Relaxed structures from a DFT study of the gas-phase oxidative addition Cu(acac) + H2 → CuH2(acac); acac: acetylacetonate

They can include metastable forms and fragments. Learned potentials proposed many of the starting structures.

A free molecule (5 C, 1 Cu, 7 H and 2 O atoms, singlet), relaxed in ωB97X-D3(BJ):
15
pbc="F F F"
Cu -0.843 2.543 -0.474
C -1.826 -0.87 1.542
H -1.926 -0.478 2.566
H -2.844 -1.044 1.16
H -1.277 -1.82 1.567
C -1.155 0.18 0.682
O -1.775 1.295 0.637
C 0.056 -0.17 0.032
H 0.394 -1.189 0.222
C 0.903 0.581 -0.824
C 2.146 -0.095 -1.362
H 2.11 -0.079 -2.462
H 2.257 -1.131 -1.015
H 3.027 0.49 -1.058
O 0.752 1.787 -1.213

A free molecule (5 C, 1 Cu, 9 H and 2 O atoms, triplet), relaxed in ωB97X-D3(BJ):
17
pbc="F F F"
Cu 2.356 -0.073 0.411
C -0.59 -0.463 -2.509
H -1.685 -0.386 -2.483
H -0.298 -1.457 -2.879
H -0.184 0.281 -3.211
C 0.035 -0.244 -1.152
O 1.308 -0.335 -1.147
C -0.789 0.029 -0.047
H -1.864 0.074 -0.219
C -0.326 0.236 1.265
C -1.309 0.508 2.375
H -1.193 -0.264 3.151
H -2.349 0.521 2.023
H -1.065 1.476 2.839
O 0.898 0.21 1.61
H 3.575 -1.058 0.144
H 3.481 0.944 -0.173
